Relaxed point defects in PGa4Cu3S6 (R3)

Each is one defect in a periodic cell, named by the atoms that it adds and removes. Nearby atoms may have rearranged, and its site needn't be the most stable one. Unless it was free, the lattice is the bulk crystal's, which may come from another functional.

One S vacancy (Cu12Ga16P4S23, charge +2), loosely relaxed in r2SCAN:
55
Lattice="-4.979 -8.624 0 4.979 -8.624 0 0 -5.7493 12.2846" pbc="T T T"
S -1.398 -9.858 0.046
P -4.969 -8.612 0.001
S -2.109 -6.126 0.037
S -0.713 -13.514 0.09
S 2.11 -11.084 0.094
S 1.395 -7.361 0.052
Ga 0.018 -17.249 2.328
Cu -1.443 -9.871 2.323
Ga 1.53 -7.379 2.331
Ga -2.22 -6.171 2.316
Ga 0.729 -3.592 2.262
Cu -0.701 -13.585 2.371
Cu 2.135 -11.082 2.396
P -0.001 -5.719 3.018
S 1.411 -13.128 3.123
S -2.104 -11.904 3.072
S 4.274 -10.648 3.145
S 0.685 -9.409 3.062
S -2.83 -8.227 3.135
S -1.367 -15.615 3.154
Ga 1.102 -9.8 5.194
Ga 0.135 -5.195 5.225
Ga -2.144 -11.923 5.346
Cu -3.367 -8.342 5.275
Cu -1.422 -15.585 5.427
Ga 1.456 -13.256 5.395
Cu 4.293 -10.815 5.442
S 0.698 -15.213 6.231
S -2.854 -13.957 6.22
P 0.026 -11.564 6.158
S -3.55 -10.327 6.196
S 2.932 -9.027 6.173
S 3.52 -12.773 6.323
Ga 0.707 -15.139 8.539
Cu -2.826 -13.952 8.52
Ga 0.02 -11.514 8.519
Ga -3.535 -10.326 8.503
Ga 2.781 -9.076 8.509
Cu 3.562 -12.699 8.611
Cu -0.755 -7.848 9.066
P 0.001 -17.261 9.219
S 1.409 -7.371 9.201
S 2.844 -14.747 9.292
S -0.723 -13.521 9.3
S -4.26 -12.335 9.279
S 2.113 -11.089 9.315
S -1.42 -9.917 9.274
Ga -3.503 -16.026 11.528
Ga 0.721 -20.86 11.579
Ga -0.002 -17.252 11.563
Ga 2.776 -14.788 11.6
Cu -0.722 -13.562 11.595
Cu 2.162 -11.099 11.608
Cu -1.432 -9.814 11.576
S 0.722 -9.429 12.275

One S vacancy (Cu12Ga16P4S23, charge -2), relaxed in r2SCAN:
55
Lattice="-4.979 -8.624 0 4.979 -8.624 0 0 -5.7493 12.2846" pbc="T T T"
S -2.115 -6.11 0.026
S -0.727 -13.517 0.104
S 2.104 -11.06 0.078
S -1.395 -9.885 0.09
S 1.432 -7.386 0.092
S 0.713 -3.674 0.064
Ga 0.017 -17.248 2.328
Ga -2.215 -6.104 2.307
Cu -0.649 -13.567 2.403
Cu 2.186 -11.115 2.378
Cu -1.381 -9.874 2.387
Ga 1.485 -7.432 2.393
Ga 0.746 -3.633 2.376
S 1.448 -13.121 3.131
S -2.823 -8.208 3.057
P 0.012 -5.75 3.102
S -1.358 -15.612 3.199
S -2.094 -11.903 3.154
S 4.295 -10.639 3.173
S 0.753 -9.468 3.155
Cu -2.741 -7.971 5.328
Cu -1.745 -15.647 5.436
Ga 1.578 -14.184 5.48
Ga -2.099 -11.827 5.477
Cu 4.31 -10.775 5.504
Ga 0.74 -9.564 5.481
Ga 0.016 -5.721 5.471
P 0.138 -11.746 6.142
S 3.556 -12.791 6.226
S -3.538 -10.104 6.172
S 2.892 -9.076 6.232
S -0.638 -7.819 6.215
S -2.844 -13.885 6.272
Ga 0.428 -14.978 7.981
Cu 3.531 -12.735 8.516
Ga -0.078 -11.513 8.462
Ga -3.562 -10.204 8.496
Cu -0.754 -7.754 8.524
Cu -2.831 -13.94 8.582
Ga 2.811 -9.088 8.551
P -0.012 -17.138 9.208
S 2.744 -14.763 9.195
S -4.3 -12.267 9.247
S 2.06 -11.098 9.303
S -1.424 -9.817 9.267
S 1.399 -7.382 9.264
S -0.78 -13.435 9.429
Ga 2.757 -14.804 11.44
Ga 0.717 -20.841 11.54
Ga 0.002 -17.255 11.518
Ga -3.515 -16.019 11.558
Cu 2.136 -11.098 11.595
Cu -1.434 -9.804 11.561
Cu -0.698 -13.57 11.684
P 4.952 -14.341 12.262

One S vacancy (Cu12Ga16P4S23, charge -1, atomic moments summing to 0.7 μB), loosely relaxed in r2SCAN:
55
Lattice="-4.979 -8.624 0 4.979 -8.624 0 0 -5.7493 12.2846" pbc="T T T"
S -2.117 -6.136 0.029
S -0.713 -13.491 0.076
S 2.115 -11.087 0.089
S -1.401 -9.872 0.096
S 1.411 -7.392 0.062
S 0.717 -3.686 0.06
Ga -0.001 -17.245 2.338
Ga -2.22 -6.124 2.321
Cu -0.669 -13.537 2.377
Cu 2.158 -11.134 2.396
Cu -1.434 -9.821 2.401
Ga 1.452 -7.435 2.358
Ga 0.721 -3.618 2.365
S -1.395 -15.593 3.136
S -2.117 -11.882 3.128
S 0.724 -9.466 3.13
P 0.003 -5.742 3.084
S 1.422 -13.146 3.168
S 4.267 -10.632 3.172
S -2.881 -8.175 3.161
Cu -1.867 -15.659 5.32
Ga -2.153 -11.863 5.44
Ga 0.735 -9.532 5.442
Cu -2.862 -7.889 5.447
Ga -0.012 -5.747 5.447
Cu 4.295 -10.771 5.491
Ga 1.467 -13.923 5.566
P 0.089 -11.708 6.123
S 3.539 -12.799 6.227
S -3.55 -10.124 6.165
S 2.885 -9.059 6.208
S -0.697 -7.825 6.223
S -2.882 -13.908 6.268
Ga 0.746 -15.043 8.156
Cu 3.565 -12.725 8.516
Ga -0.008 -11.527 8.455
Ga -3.52 -10.246 8.48
Ga 2.817 -9.061 8.525
Cu -0.714 -7.82 8.526
Cu -2.799 -13.952 8.582
P 0.027 -17.171 9.18
S 2.875 -14.773 9.261
S -0.686 -13.513 9.328
S -4.257 -12.282 9.251
S 2.116 -11.086 9.302
S -1.387 -9.876 9.271
S 1.416 -7.379 9.266
Ga 0.714 -20.846 11.546
Ga 0.01 -17.22 11.516
Ga 2.781 -14.812 11.526
Ga -3.506 -16.039 11.559
Cu -0.714 -13.579 11.609
Cu 2.145 -11.105 11.601
Cu -1.424 -9.83 11.569
P 0.004 -22.977 12.276

One S vacancy (Cu12Ga16P4S23, charge -3, atomic moments summing to 0.5 μB), loosely relaxed in r2SCAN:
55
Lattice="-4.979 -8.624 0 4.979 -8.624 0 0 -5.7493 12.2846" pbc="T T T"
P -0.017 -17.213 0.004
S -2.109 -6.129 0.003
S -0.737 -13.527 0.102
S 2.111 -11.063 0.081
S -1.39 -9.889 0.092
S 1.424 -7.394 0.076
S 0.709 -3.669 0.064
Ga -2.206 -6.094 2.298
Ga 0.016 -17.213 2.353
Cu -0.674 -13.616 2.409
Cu 2.186 -11.115 2.391
Cu -1.369 -9.874 2.398
Ga 1.505 -7.423 2.392
Ga 0.736 -3.633 2.386
S 1.435 -13.131 3.093
S -2.807 -8.2 3.065
P 0.009 -5.75 3.105
S -2.098 -11.904 3.151
S 4.3 -10.623 3.176
S 0.76 -9.454 3.164
S -1.376 -15.632 3.265
Ga 1.224 -14.388 5.426
Cu -2.724 -8.026 5.358
Ga -2.108 -11.832 5.489
Cu 4.259 -10.743 5.543
Ga 0.784 -9.526 5.511
Ga -0.038 -5.653 5.486
Cu -1.135 -15.391 5.806
P 0.141 -11.746 6.102
S -2.873 -13.872 6.24
S 3.47 -12.76 6.188
S -3.549 -10.1 6.167
S 2.933 -8.939 6.224
S -0.618 -7.786 6.21
Ga 0.352 -15.079 7.912
Ga -0.074 -11.538 8.413
Cu -2.858 -13.933 8.549
Cu 3.513 -12.757 8.466
Ga -3.561 -10.223 8.484
Ga 2.809 -9.092 8.527
Cu -0.761 -7.757 8.517
P -0.015 -17.17 9.218
S 2.739 -14.774 9.2
S -4.322 -12.276 9.244
S 2.05 -11.101 9.283
S -1.419 -9.839 9.252
S 1.399 -7.383 9.268
S -0.775 -13.472 9.371
Ga 2.776 -14.801 11.43
Ga 0.713 -20.848 11.535
Ga 0.009 -17.261 11.528
Cu -1.437 -9.813 11.549
Ga -3.516 -16.015 11.558
Cu -0.693 -13.591 11.628
Cu 2.125 -11.103 11.58

One P vacancy (Cu12Ga16P3S24, charge -3), relaxed in r2SCAN:
55
Lattice="-4.979 -8.624 0 4.979 -8.624 0 0 -5.7493 12.2846" pbc="T T T"
S -0.622 -13.641 0.018
S 0.7 -3.524 0.048
S 2.196 -10.987 0.06
S -1.271 -9.904 0.107
S 1.34 -7.261 0.08
Ga -0.123 -17.542 1.803
Cu -0.773 -13.665 2.317
Cu 2.157 -11.152 2.337
Ga 1.484 -7.403 2.345
Ga -2.24 -6.269 2.269
Ga 0.656 -3.663 2.316
Cu -1.438 -9.832 2.39
S -1.357 -15.746 3.069
S 1.372 -13.18 3.088
S -2.13 -11.938 3.077
S 0.731 -9.454 3.134
S -2.964 -8.25 3.085
P -0.043 -5.783 3.068
S 4.243 -10.736 3.222
Cu -1.39 -15.636 5.367
Ga 1.453 -13.201 5.368
Ga -2.19 -11.945 5.361
Ga 0.732 -9.372 5.412
Cu -2.818 -8.208 5.368
Ga -0.024 -5.751 5.395
Cu 4.267 -10.707 5.503
P 0.009 -11.503 6.137
S 0.725 -15.202 6.213
S -2.854 -13.996 6.153
S 3.546 -12.763 6.217
S -3.541 -10.252 6.154
S 2.855 -9.022 6.24
S -0.714 -7.773 6.245
Cu -2.815 -14.026 8.47
Cu 3.529 -12.719 8.528
Ga 0.001 -11.484 8.498
Ga -3.509 -10.299 8.472
Ga 0.796 -15.117 8.557
Ga 2.751 -8.974 8.575
Cu -0.686 -7.776 8.569
S -4.242 -12.327 9.102
P 0.024 -17.24 9.235
S -0.705 -13.515 9.286
S 2.106 -11.059 9.318
S -1.398 -9.858 9.295
S 2.891 -14.735 9.352
S 1.405 -7.334 9.391
Ga 0.511 -21.481 11.429
Ga 0.101 -17.308 11.609
Cu -0.751 -13.571 11.626
Cu 2.151 -10.962 11.68
Cu -1.444 -9.872 11.671
Ga -3.597 -15.497 11.948
Ga 3.184 -14.422 11.857
S -2.223 -11.936 12.283

One P vacancy (Cu12Ga16P3S24, charge +1), loosely relaxed in r2SCAN:
55
Lattice="-4.979 -8.624 0 4.979 -8.624 0 0 -5.7493 12.2846" pbc="T T T"
S -0.589 -13.801 0.044
S -1.328 -9.95 0.041
S -1.986 -6.203 -0.001
S 0.712 -3.378 0.007
S 2.087 -11.134 0.081
S 1.518 -7.181 0.112
Cu -0.68 -13.574 2.306
Cu -1.369 -9.892 2.317
Ga -2.144 -6.152 2.285
Ga 0.771 -3.581 2.278
Cu 2.102 -11.107 2.374
Ga 1.445 -7.425 2.401
Ga 0.017 -17.243 2.929
S 1.427 -13.153 3.093
S -2.079 -11.913 3.082
S 0.725 -9.44 3.139
S -2.776 -8.238 3.096
P 0.03 -5.692 3.066
S -1.4 -15.566 3.175
S 4.227 -10.673 3.161
Ga 1.481 -13.186 5.4
Ga -2.182 -11.944 5.385
Cu -2.804 -8.254 5.408
Ga -0.006 -5.715 5.418
Cu -1.436 -15.59 5.48
Cu 4.24 -10.724 5.475
Ga 0.709 -9.372 5.454
S 0.73 -15.225 6.144
P 0.011 -11.512 6.128
S -2.863 -13.96 6.202
S -3.569 -10.283 6.154
S 2.851 -9.023 6.205
S -0.721 -7.746 6.225
S 3.56 -12.751 6.262
Ga 0.692 -15.176 8.427
Cu -2.814 -13.977 8.497
Ga -0.003 -11.494 8.474
Ga -3.522 -10.366 8.468
Ga 2.749 -9.025 8.513
Cu -0.761 -7.828 8.536
Cu 3.512 -12.697 8.566
P -0.001 -17.303 9.196
S -4.27 -12.384 9.236
S 1.362 -7.343 9.241
S 2.818 -14.761 9.283
S -0.692 -13.541 9.271
S 2.086 -11.058 9.322
S -1.423 -9.886 9.278
Ga 1.962 -14.865 11.379
Ga -0.028 -17.475 11.543
Ga -3.552 -15.527 11.542
Ga -4.069 -12.751 11.527
Cu -0.503 -13.692 11.597
Cu 2.179 -10.812 11.626
Cu -1.365 -9.857 11.587

One P vacancy (Cu12Ga16P3S24, charge -1), relaxed in r2SCAN:
55
Lattice="-4.979 -8.624 0 4.979 -8.624 0 0 -5.7493 12.2846" pbc="T T T"
S -0.57 -13.8 0.029
S -2.001 -6.137 0.016
S 2.103 -11.145 0.15
S -1.293 -9.954 0.055
S 1.425 -7.262 0.111
Ga -0.439 -17.329 1.938
Cu -0.791 -13.646 2.317
Ga -2.272 -6.232 2.299
Ga 0.651 -3.569 2.28
Cu 2.078 -11.148 2.438
Cu -1.497 -9.815 2.351
Ga 1.378 -7.35 2.395
S -3.123 -8.26 2.907
S 1.331 -13.19 3.135
S -2.151 -11.913 3.057
S 0.646 -9.42 3.121
P -0.093 -5.689 3.074
S -1.476 -15.65 3.179
S 4.196 -10.658 3.176
Cu -2.887 -8.241 5.244
Ga -2.2 -11.946 5.35
Ga 1.452 -13.206 5.424
Ga 0.69 -9.37 5.415
Ga -0.037 -5.723 5.412
Cu -1.364 -15.622 5.489
Cu 4.243 -10.72 5.469
P -0.006 -11.507 6.139
S -3.565 -10.274 6.148
S -2.862 -13.982 6.152
S 2.84 -9.035 6.201
S -0.786 -7.764 6.186
S 0.768 -15.225 6.267
S 3.546 -12.748 6.274
Cu -2.739 -13.99 8.443
Ga 0.03 -11.493 8.493
Ga -3.471 -10.328 8.466
Ga 2.809 -9.045 8.507
Cu -0.724 -7.771 8.518
Ga 0.862 -15.132 8.628
Cu 3.559 -12.758 8.596
P 0.054 -17.278 9.222
S -4.199 -12.369 9.18
S 1.431 -7.355 9.195
S -0.649 -13.528 9.313
S 2.132 -11.072 9.338
S -1.372 -9.858 9.276
S 2.976 -14.752 9.544
Ga -3.459 -15.499 11.499
Ga -4.006 -12.747 11.479
Ga 0.042 -17.431 11.568
Cu -0.634 -13.631 11.645
Cu -1.362 -9.801 11.609
Cu 2.163 -10.907 11.689
Ga 2.962 -14.752 12.036
S 0.736 -9.119 12.276

One P vacancy (Cu12Ga16P3S24, charge -2, atomic moments summing to 0.7 μB), relaxed in r2SCAN:
55
Lattice="-4.979 -8.624 0 4.979 -8.624 0 0 -5.7493 12.2846" pbc="T T T"
S -0.602 -13.711 0.022
S -2.119 -6.155 -0.001
S 0.712 -3.458 0.025
S 2.143 -11.05 0.102
S -1.285 -9.929 0.092
S 1.373 -7.255 0.101
Ga -0.256 -17.445 1.845
Cu -0.778 -13.662 2.318
Ga -2.252 -6.255 2.279
Ga 0.657 -3.624 2.302
Cu 2.127 -11.164 2.384
Cu -1.457 -9.832 2.381
Ga 1.442 -7.386 2.376
S -3.023 -8.26 3.006
S -1.397 -15.716 3.106
S 1.357 -13.191 3.114
S -2.136 -11.934 3.07
S 0.699 -9.447 3.129
P -0.064 -5.744 3.067
S 4.226 -10.701 3.196
Cu -2.848 -8.228 5.311
Cu -1.376 -15.635 5.411
Ga 1.455 -13.202 5.4
Ga -2.196 -11.95 5.358
Ga 0.713 -9.371 5.412
Ga -0.031 -5.74 5.4
Cu 4.255 -10.712 5.484
S -2.858 -13.997 6.149
P 0 -11.503 6.135
S 0.743 -15.215 6.234
S 3.55 -12.755 6.246
S -3.554 -10.266 6.153
S 2.846 -9.027 6.226
S -0.749 -7.771 6.213
Cu -2.785 -14.01 8.454
Ga 0.014 -11.487 8.495
Ga -3.496 -10.311 8.471
Ga 2.771 -8.999 8.547
Cu -0.705 -7.771 8.533
Ga 0.822 -15.118 8.587
Cu 3.54 -12.727 8.561
S -4.225 -12.346 9.14
P 0.034 -17.253 9.225
S -0.685 -13.519 9.3
S 2.113 -11.057 9.333
S -1.388 -9.857 9.286
S 1.408 -7.338 9.316
S 2.929 -14.74 9.428
Ga -4.229 -12.781 11.467
Ga 0.068 -17.356 11.586
Cu -0.698 -13.602 11.64
Cu -1.411 -9.826 11.648
Ga -3.545 -15.492 11.74
Cu 2.15 -10.931 11.7
Ga 3.074 -14.589 11.932

One P vacancy (Cu12Ga16P3S24, charge -4, atomic moments summing to 0.7 μB), relaxed in r2SCAN:
55
Lattice="-4.979 -8.624 0 4.979 -8.624 0 0 -5.7493 12.2846" pbc="T T T"
S -0.679 -13.576 0.04
S -2.179 -6.178 0.021
S 0.697 -3.596 0.047
S 2.152 -11.042 0.052
S -1.348 -9.894 0.081
S 1.386 -7.341 0.06
Ga -0.047 -17.38 1.747
Cu -0.775 -13.624 2.329
Cu 2.178 -11.151 2.332
Ga 1.493 -7.393 2.317
Ga -2.203 -6.258 2.278
Ga 0.647 -3.631 2.307
Cu -1.429 -9.814 2.363
S -1.389 -15.683 3.105
S 1.386 -13.173 3.091
S -2.137 -11.901 3.09
S 0.74 -9.452 3.117
S -2.905 -8.222 3.135
P -0.019 -5.761 3.067
S 4.264 -10.677 3.183
Cu -1.424 -15.623 5.385
Ga 1.455 -13.203 5.366
Ga -2.203 -11.928 5.365
Ga 0.743 -9.379 5.393
Cu -2.812 -8.208 5.408
Ga -0.005 -5.751 5.385
Cu 4.278 -10.72 5.458
P 0.005 -11.504 6.131
S 0.704 -15.2 6.204
S -2.859 -13.97 6.189
S 3.558 -12.767 6.208
S -3.549 -10.248 6.183
S 2.871 -9.038 6.21
S -0.692 -7.776 6.231
Ga 0.784 -15.129 8.544
Cu -2.833 -14.001 8.507
Cu 3.553 -12.727 8.525
Ga 0.003 -11.491 8.495
Ga -3.529 -10.332 8.511
Ga 2.758 -8.996 8.544
Cu -0.694 -7.797 8.555
P 0.012 -17.248 9.233
S -4.255 -12.329 9.203
S 2.877 -14.76 9.296
S -0.703 -13.516 9.292
S 2.11 -11.078 9.305
S -1.398 -9.871 9.294
S 1.412 -7.365 9.321
Ga 0.498 -21.491 11.64
Ga 0.043 -17.277 11.625
Cu -0.73 -13.582 11.641
Cu 2.129 -11.025 11.67
Cu -1.44 -9.871 11.667
Ga 3.304 -14.549 11.823
Ga -3.751 -15.525 11.865

One Cu vacancy (Cu11Ga16P4S24, charge -1), relaxed in r2SCAN:
55
Lattice="-4.979 -8.624 0 4.979 -8.624 0 0 -5.7493 12.2846" pbc="T T T"
S 1.405 -7.392 0.042
S -2.119 -6.139 0.035
S 0.716 -3.692 0.044
S -0.71 -13.516 0.082
S 2.112 -11.083 0.087
S -1.407 -9.879 0.077
Ga 0.006 -17.248 2.333
Ga 1.465 -7.435 2.334
Ga -2.189 -6.18 2.33
Ga 0.721 -3.626 2.336
Cu -0.719 -13.586 2.381
Cu 2.154 -11.109 2.384
Cu -1.424 -9.839 2.379
S -1.402 -15.63 3.148
S 1.409 -13.141 3.12
S -2.116 -11.898 3.113
S 0.721 -9.45 3.123
P 0.009 -5.747 3.07
S 4.273 -10.644 3.154
S -2.862 -8.208 3.158
Ga 1.469 -13.183 5.426
Ga -2.193 -11.934 5.417
Ga 0.703 -9.355 5.433
Ga -0.005 -5.787 5.418
Cu -1.421 -15.595 5.456
Cu 4.264 -10.713 5.458
Cu -2.783 -8.228 5.471
P 0.007 -11.499 6.145
S 0.722 -15.2 6.205
S -2.864 -13.964 6.22
S 3.585 -12.758 6.214
S -3.57 -10.265 6.191
S 2.868 -9.03 6.185
S -0.686 -7.768 6.253
Ga 0.742 -15.118 8.519
Cu -2.848 -14.029 8.534
Cu 3.529 -12.755 8.525
Ga -0.031 -11.48 8.507
Ga -3.476 -10.312 8.505
Ga 2.768 -9.044 8.494
P 0.005 -17.252 9.203
S 1.368 -7.425 9.243
S 2.86 -14.794 9.254
S -0.728 -13.522 9.289
S -4.271 -12.332 9.255
S 2.109 -11.099 9.29
S -1.395 -9.852 9.264
Ga 0.715 -20.879 11.547
Ga 0.006 -17.242 11.542
Ga -3.51 -16.05 11.501
Ga 2.779 -14.804 11.507
Cu -1.428 -9.836 11.545
Cu -0.724 -13.584 11.586
Cu 2.148 -11.106 11.589
P 0.001 -5.748 12.28

One Ga vacancy (Cu12Ga15P4S24, charge -3), loosely relaxed in r2SCAN:
55
Lattice="-4.979 -8.624 0 4.979 -8.624 0 0 -5.7493 12.2846" pbc="T T T"
S 1.408 -7.408 0.039
S -2.123 -6.14 0.045
S 0.724 -3.692 0.048
S -0.701 -13.506 0.077
S 2.101 -11.075 0.085
S -1.385 -9.889 0.078
Ga 0.014 -17.237 2.326
Ga 1.474 -7.437 2.314
Ga -2.206 -6.17 2.33
Ga 0.725 -3.632 2.339
Cu -0.704 -13.581 2.378
Cu 2.157 -11.097 2.375
Cu -1.413 -9.858 2.369
S -1.402 -15.628 3.145
S 1.419 -13.125 3.119
S -2.12 -11.905 3.14
S 0.725 -9.444 3.142
S -2.851 -8.219 3.139
P 0.007 -5.753 3.073
S 4.282 -10.638 3.153
Ga -0.021 -5.742 5.436
Cu -1.369 -15.579 5.46
Ga 1.405 -13.306 5.462
Ga -2.188 -11.937 5.467
Cu 4.257 -10.709 5.469
Ga 0.725 -9.397 5.468
Cu -2.861 -8.197 5.462
S 0.715 -15.223 6.237
S -2.881 -13.981 6.233
S 3.554 -12.751 6.217
P 0.014 -11.519 6.171
S -3.568 -10.265 6.197
S 2.861 -9.018 6.198
S -0.712 -7.776 6.233
Ga 2.906 -9.087 8.55
Cu -2.782 -13.951 8.564
Cu 3.53 -12.793 8.552
Ga -0.083 -11.586 8.561
Ga -3.588 -10.224 8.555
Cu -0.717 -7.777 8.563
P 0.072 -17.055 9.121
S 2.807 -14.809 9.24
S -0.685 -13.557 9.288
S -4.28 -12.311 9.261
S 2.092 -11.105 9.284
S -1.409 -9.844 9.277
S 1.439 -7.403 9.254
Ga 0.016 -17.246 11.405
Ga 2.806 -14.824 11.423
Ga 0.706 -20.879 11.541
Ga -3.485 -16.034 11.532
Cu -0.734 -13.57 11.537
Cu 2.161 -11.121 11.578
Cu -1.439 -9.828 11.572
P -4.97 -14.375 12.281

One Ga vacancy (Cu12Ga15P4S24, charge -2, atomic moments summing to 0.9 μB), loosely relaxed in r2SCAN:
55
Lattice="-4.979 -8.624 0 4.979 -8.624 0 0 -5.7493 12.2846" pbc="T T T"
S 1.413 -7.409 0.041
S -2.119 -6.142 0.037
S 0.722 -3.698 0.045
S -0.699 -13.509 0.076
S 2.111 -11.074 0.086
S -1.382 -9.893 0.08
Ga 0.01 -17.239 2.333
Ga 1.473 -7.439 2.324
Ga -2.205 -6.171 2.33
Ga 0.726 -3.625 2.34
Cu -0.705 -13.581 2.375
Cu 2.156 -11.097 2.377
Cu -1.413 -9.853 2.374
S -1.403 -15.624 3.146
S 1.418 -13.126 3.115
S -2.118 -11.902 3.135
S 0.724 -9.446 3.144
S -2.853 -8.215 3.14
P 0.006 -5.749 3.063
S 4.279 -10.64 3.156
Ga 1.399 -13.31 5.446
Ga -0.019 -5.751 5.419
Cu -1.361 -15.568 5.462
Ga -2.189 -11.937 5.453
Cu 4.252 -10.716 5.474
Ga 0.725 -9.397 5.463
Cu -2.868 -8.185 5.458
S -2.885 -13.981 6.232
S 3.55 -12.766 6.211
P 0.01 -11.521 6.159
S -3.571 -10.264 6.19
S 2.864 -9.016 6.193
S -0.717 -7.778 6.235
S 0.707 -15.22 6.26
Ga -0.046 -11.574 8.528
Ga -3.565 -10.214 8.528
Ga 2.914 -9.083 8.53
Cu -2.789 -13.948 8.571
Cu 3.536 -12.805 8.554
Cu -0.742 -7.756 8.587
P 0.078 -17.063 9.132
S 2.767 -14.809 9.237
S -4.274 -12.312 9.249
S -0.717 -13.528 9.297
S 2.112 -11.119 9.293
S -1.391 -9.846 9.283
S 1.433 -7.415 9.259
Ga 0.022 -17.251 11.423
Ga 2.809 -14.82 11.441
Ga 0.707 -20.88 11.546
Ga -3.486 -16.042 11.548
Cu -0.732 -13.575 11.54
Cu 2.159 -11.121 11.588
Cu -1.444 -9.83 11.574
P -4.967 -14.374 12.283

One interstitial S atom (Cu12Ga16P4S25, charge -2), loosely relaxed in r2SCAN:
57
Lattice="-4.979 -8.624 0 4.979 -8.624 0 0 -5.7493 12.2846" pbc="T T T"
S -2.157 -6.158 0.043
S 0.692 -3.756 0.04
S 2.078 -11.128 0.095
S -1.418 -9.939 0.054
S 1.406 -7.422 0.1
S -0.756 -13.502 0.179
Ga 0.021 -17.35 2.276
Ga -2.189 -6.154 2.317
Ga 0.737 -3.688 2.346
Cu 2.121 -11.088 2.393
Cu -1.385 -9.87 2.377
Ga 1.469 -7.448 2.404
Cu -0.685 -13.6 2.47
S -1.32 -15.706 3.064
S -2.099 -11.932 3.134
S 4.275 -10.722 3.112
S -2.865 -8.208 3.051
P -0.027 -5.764 3.088
S 1.428 -13.125 3.163
S 0.729 -9.435 3.189
Cu 1.757 -16.518 5.27
Cu -1.096 -16.045 5.305
Ga -2.057 -11.561 5.415
Cu 4.471 -10.992 5.359
Ga 1.483 -12.984 5.473
Ga 0.856 -8.937 5.527
Ga -0.151 -5.906 5.465
S 1.785 -6.844 5.892
S -3.591 -9.948 5.957
P 0.148 -11.186 6.13
S 3.132 -9.416 6.214
S -1.154 -7.812 6.202
S 0.554 -14.927 6.272
S 3.608 -12.822 6.304
S -2.986 -12.779 7.002
Ga -3.422 -10.722 8.173
Ga 2.895 -9.156 8.445
Ga 0.664 -15.235 8.547
Ga -0.006 -11.519 8.451
Cu -0.802 -7.919 8.461
Cu 3.492 -12.787 8.601
Cu -2.824 -14.046 8.914
P 0.109 -17.441 9.157
S 1.386 -7.511 9.183
S 2.821 -14.853 9.283
S 2.092 -11.13 9.337
S -1.472 -9.971 9.259
S -0.637 -13.547 9.404
S -4.411 -12.405 9.521
Ga -0.006 -17.307 11.476
Ga -3.516 -16.14 11.471
Cu -1.46 -9.864 11.548
Ga 2.746 -14.852 11.558
Cu 2.149 -11.153 11.618
Ga 0.633 -20.904 11.727
Cu -0.732 -13.611 11.678
P -0.01 -5.859 12.259

One interstitial S atom (Cu12Ga16P4S25, charge -1, atomic moments summing to 0.8 μB), loosely relaxed in r2SCAN:
57
Lattice="-4.979 -8.624 0 4.979 -8.624 0 0 -5.7493 12.2846" pbc="T T T"
S -1.407 -9.932 0.044
S 0.688 -3.756 0.045
S 2.094 -11.132 0.108
S 1.402 -7.423 0.08
S -2.146 -6.15 0.055
S -0.755 -13.515 0.177
Ga 0.021 -17.346 2.288
Ga -2.176 -6.152 2.324
Ga 0.754 -3.681 2.343
Cu 2.149 -11.088 2.403
Cu -1.378 -9.859 2.36
Ga 1.478 -7.453 2.379
Cu -0.684 -13.599 2.46
S -2.858 -8.207 3.049
S -1.328 -15.695 3.072
S 1.428 -13.123 3.149
S -2.083 -11.918 3.124
S 4.297 -10.723 3.141
P 0.003 -5.767 3.084
S 0.739 -9.435 3.175
Cu 1.769 -16.492 5.277
Cu -1.151 -16.024 5.333
Ga 1.474 -12.992 5.443
Ga -2.057 -11.553 5.39
Cu 4.506 -11.017 5.42
Ga -0.151 -5.899 5.437
Ga 0.842 -9.009 5.497
S -3.572 -9.913 5.975
S 1.749 -6.915 5.963
P 0.133 -11.224 6.135
S 3.157 -9.42 6.209
S -1.144 -7.823 6.194
S 0.541 -14.923 6.258
S 3.578 -12.845 6.309
S -3.064 -12.787 6.929
Ga -3.46 -10.682 8.208
Ga 0.679 -15.219 8.543
Ga 0.006 -11.514 8.464
Ga 2.88 -9.159 8.463
Cu -0.798 -7.916 8.465
Cu 3.487 -12.797 8.608
Cu -2.828 -14.03 8.848
P 0.092 -17.409 9.17
S -1.479 -9.978 9.247
S 1.387 -7.513 9.206
S 2.828 -14.855 9.292
S 2.098 -11.138 9.343
S -0.663 -13.546 9.376
S -4.406 -12.409 9.5
Ga 0.008 -17.313 11.505
Ga -3.517 -16.133 11.499
Cu -1.46 -9.864 11.542
Ga 2.754 -14.857 11.574
Cu 2.146 -11.147 11.625
Ga 0.648 -20.896 11.718
Cu -0.736 -13.604 11.658
P -0.008 -5.838 12.27

One interstitial P atom (Cu12Ga16P5S24, charge +1), loosely relaxed in r2SCAN:
57
Lattice="-4.979 -8.624 0 4.979 -8.624 0 0 -5.7493 12.2846" pbc="T T T"
S 2.075 -11.054 0.049
P 4.903 -8.557 0.049
S 1.345 -7.354 0.034
S -2.158 -6.119 0.046
S 0.687 -3.705 0.005
S -0.751 -13.469 0.067
S -1.459 -9.836 0.079
Cu -0.735 -13.585 2.343
Cu 2.104 -11.121 2.326
Ga 1.414 -7.427 2.318
Ga -2.24 -6.191 2.33
Ga 0.723 -3.687 2.271
Ga -0.071 -17.218 2.375
Cu -1.507 -9.835 2.365
S 4.25 -10.717 3.009
S 0.656 -9.467 3.034
S 1.38 -13.129 3.092
S -2.126 -11.914 3.077
P -0.036 -5.762 3.065
S -1.475 -15.574 3.153
S -2.931 -8.212 3.168
Cu 4.722 -11.098 5.189
Ga -2.079 -12.04 5.347
Ga 0.453 -9.335 5.279
Ga 1.536 -13.06 5.364
Ga -0.057 -5.761 5.395
Cu -1.504 -15.504 5.548
Cu -2.969 -8.142 5.463
S -0.788 -17.613 5.793
P 0.033 -11.475 6.126
S 0.707 -15.013 6.211
S -3.326 -10.329 6.189
S -0.861 -7.714 6.241
S -2.929 -13.954 6.28
S 3.614 -12.72 6.252
P 2.339 -8.672 6.446
Ga 0.657 -15.064 8.526
Cu 3.502 -12.646 8.55
Ga -0.064 -11.442 8.487
Ga -3.556 -10.279 8.5
Cu -0.808 -7.779 8.546
Cu -2.893 -13.923 8.587
Ga 2.625 -8.92 8.724
P -0.064 -17.203 9.198
S 2.802 -14.702 9.255
S -0.774 -13.458 9.306
S -4.321 -12.275 9.282
S 2.05 -11.049 9.302
S -1.455 -9.825 9.304
S 1.25 -7.253 9.404
Ga -0.043 -17.193 11.544
Ga 0.672 -20.833 11.585
Ga 2.731 -14.762 11.552
Cu -0.779 -13.553 11.599
Cu 2.138 -11.107 11.589
Cu -1.471 -9.818 11.598
Ga -3.602 -15.992 11.667
